Relaxed crystal structures

Sc3IrC4 (C2/m), relaxed in PBE:
{"group": "C2/m", "cell": {"a": 5.619, "b": 12.269, "c": 5.618, "beta": 104.79}, "sites": [["Sc", "4g", 0, 0.1897, 0], ["Sc", "4h", 0, 0.3084, 0.5], ["Sc", "4i", 0.238, 0, 0.7629], ["Ir", "4i", 0.271, 0, 0.2712], ["C", "8j", 0.0809, 0.3717, 0.9186], ["C", "8j", 0.0816, 0.1273, 0.4189]]}

YB3C3 (Pm-3n), relaxed in PBE:
{"group": "Pm-3n", "cell": {"a": 4.806}, "sites": [["Y", "2a", 0, 0, 0], ["B", "6c", 0.25, 0, 0.5], ["C", "6d", 0.25, 0.5, 0]]}

ScBC3 (Pmc21), relaxed in PBE:
{"group": "Pmc2_1", "cell": {"a": 3.574, "b": 9.825, "c": 5.077}, "sites": [["Sc", "2a", 0, 0.8971, 0.138], ["Sc", "2a", 0, 0.5997, 0.861], ["C", "2b", 0.5, 0.7978, 0.3797], ["C", "2b", 0.5, 0.7055, 0.6005], ["C", "2b", 0.5, 0.0699, 0.2991], ["C", "2b", 0.5, 0.4427, 0.7139], ["C", "2b", 0.5, 0.2228, 0.352], ["B", "2b", 0.5, 0.2879, 0.63], ["B", "2b", 0.5, 0.9438, 0.4877], ["C", "2b", 0.5, 0.5616, 0.5249]]}

Sc2B3C7 (Pm), relaxed in PBE:
{"group": "Pm", "cell": {"a": 6.403, "b": 3.568, "c": 4.969, "beta": 101.75}, "sites": [["Sc", "1a", 0.263, 0, 0.564], ["Sc", "1a", 0.752, 0, 0.4546], ["C", "1b", 1.0246, 0.5, 0.3333], ["B", "1b", 0.0142, 0.5, 0.6656], ["C", "1b", 0.2177, 0.5, 0.2127], ["C", "1b", 0.7986, 0.5, 0.7806], ["C", "1b", 0.2218, 0.5, 0.909], ["B", "1b", 0.8195, 0.5, 0.0999], ["B", "1b", 0.4566, 0.5, 0.3626], ["C", "1b", 0.562, 0.5, 0.6674], ["C", "1b", 0.4449, 0.5, 0.8907], ["C", "1b", 0.5944, 0.5, 0.1492]]}

Sc4B5C11 (Pm), relaxed in PBE:
{"group": "Pm", "cell": {"a": 5.081, "b": 3.542, "c": 9.984, "beta": 90.04}, "sites": [["Sc", "1a", 0.141, 0, 0.149], ["Sc", "1a", 0.8558, 0, 0.8477], ["Sc", "1a", 0.6395, 0, 0.35], ["Sc", "1a", 0.3566, 0, 0.6486], ["C", "1b", 0.3815, 0.5, 0.0448], ["C", "1b", 0.6119, 0.5, 0.9572], ["C", "1b", 0.3007, 0.5, 0.3158], ["C", "1b", 0.6942, 0.5, 0.688], ["C", "1b", 0.3554, 0.5, 0.4653], ["B", "1b", 0.6314, 0.5, 0.5322], ["B", "1b", 0.4878, 0.5, 0.1908], ["B", "1b", 0.5104, 0.5, 0.8119], ["C", "1b", 0.8848, 0.5, 0.4501], ["C", "1b", 0.1095, 0.5, 0.5404], ["C", "1b", 0.8027, 0.5, 0.1803], ["C", "1b", 0.1953, 0.5, 0.8178], ["C", "1b", 0.8616, 0.5, 0.0316], ["C", "1b", 0.1328, 0.5, 0.9674], ["B", "1b", 0.9892, 0.5, 0.3055], ["B", "1b", 0.0091, 0.5, 0.6899]]}
